Relaxed structures: Ti2OS2

Films of Ti2OS2 with (11-20) faces were cut to different thicknesses. Each has the bulk's composition, and bare surfaces. Indices refer to the conventional cell of the ordered crystal (P-6m2). The in-plane lattice was held at the bulk's, and all atoms relaxed.

Ti2OS2 (P-6m2), relaxed in PBEsol (VASP):
{"group": "P-6m2", "cell": {"a": 3.337, "c": 7.826}, "sites": [["O", "1b", 0, 0, 0.5], ["S", "2i", "2/3", "1/3", 0.1877], ["Ti", "1c", "1/3", "2/3", 0], ["Ti", "1f", "2/3", "1/3", 0.5]]}

The (11-20) surface of Ti2OS2 (P-6m2), 5.0 Å film, relaxed in PBEsol (VASP):
15
Lattice="7.826 0 0 0 5.7801 0 0 0 16.3407" pbc="T T F"
S 1.582 4.914 6.326
S 6.244 4.914 6.326
O 3.913 2.785 6.505
Ti 0 0.744 6.802
Ti 3.913 4.563 6.807
O 3.913 0.146 8.17
Ti 3.913 2.03 8.17
S 1.461 2.083 8.17
S 6.365 2.083 8.17
Ti 0 4.059 8.17
Ti 0 0.744 9.539
Ti 3.913 4.563 9.534
O 3.913 2.785 9.836
S 1.582 4.914 10.014
S 6.244 4.914 10.014

The (11-20) surface of Ti2OS2 (P-6m2), 6.7 Å film, relaxed in PBEsol (VASP):
20
Lattice="7.826 0 0 0 5.7801 0 0 0 18.0111" pbc="T T F"
S 1.608 4.908 6.281
S 6.218 4.908 6.281
O 3.913 2.774 6.616
Ti 3.913 4.578 6.739
Ti 0 0.717 6.849
O 3.913 0.084 8.129
Ti 0 3.974 8.094
S 1.467 2.018 8.181
Ti 3.913 1.961 8.228
S 6.359 2.018 8.181
S 1.467 4.908 9.83
Ti 3.913 4.851 9.783
S 6.359 4.908 9.83
Ti 0 1.084 9.917
O 3.913 2.974 9.882
Ti 0 3.607 11.162
Ti 3.913 1.688 11.272
O 3.913 5.664 11.396
S 1.608 2.017 11.73
S 6.218 2.017 11.73

The (11-20) surface of Ti2OS2 (P-6m2), 8.4 Å film, relaxed in PBEsol (VASP):
25
Lattice="7.826 0 0 0 5.7801 0 0 0 19.6814" pbc="T T F"
S 1.621 4.905 6.316
S 6.205 4.905 6.316
O 3.913 2.783 6.505
Ti 0 0.687 6.808
Ti 3.913 4.575 6.874
S 1.46 2.017 8.148
Ti 3.913 2.005 8.121
S 6.366 2.017 8.148
Ti 0 4.007 8.101
O 3.913 0.094 8.281
Ti 0 0.989 9.841
O 3.913 2.794 9.841
Ti 3.913 4.692 9.841
S 1.458 4.855 9.841
S 6.368 4.855 9.841
O 3.913 0.094 11.401
S 1.46 2.017 11.534
S 6.366 2.017 11.534
Ti 3.913 2.005 11.561
Ti 0 4.007 11.58
Ti 3.913 4.575 12.807
Ti 0 0.687 12.874
O 3.913 2.783 13.176
S 1.621 4.905 13.365
S 6.205 4.905 13.365

The (11-20) surface of Ti2OS2 (P-6m2), 10.0 Å film, relaxed in PBEsol (VASP):
30
Lattice="7.826 0 0 0 5.7801 0 0 0 21.3518" pbc="T T F"
S 1.619 4.914 6.308
S 6.207 4.914 6.308
O 3.913 2.792 6.541
Ti 0 0.706 6.796
Ti 3.913 4.588 6.881
S 1.457 2.021 8.142
S 6.369 2.021 8.142
Ti 0 4.008 8.066
Ti 3.913 2.088 8.183
O 3.913 0.143 8.268
Ti 3.913 4.654 9.685
Ti 0 0.962 9.806
S 1.454 4.817 9.851
S 6.372 4.817 9.851
O 3.913 2.797 9.995
O 3.913 5.687 11.356
S 1.454 1.927 11.5
S 6.372 1.927 11.5
Ti 0 3.852 11.546
Ti 3.913 1.764 11.666
O 3.913 3.033 13.084
S 1.457 4.911 13.21
S 6.369 4.911 13.21
Ti 3.913 4.978 13.169
Ti 0 1.118 13.286
Ti 3.913 1.698 14.471
Ti 0 3.596 14.556
O 3.913 5.682 14.811
S 1.619 2.024 15.044
S 6.207 2.024 15.044
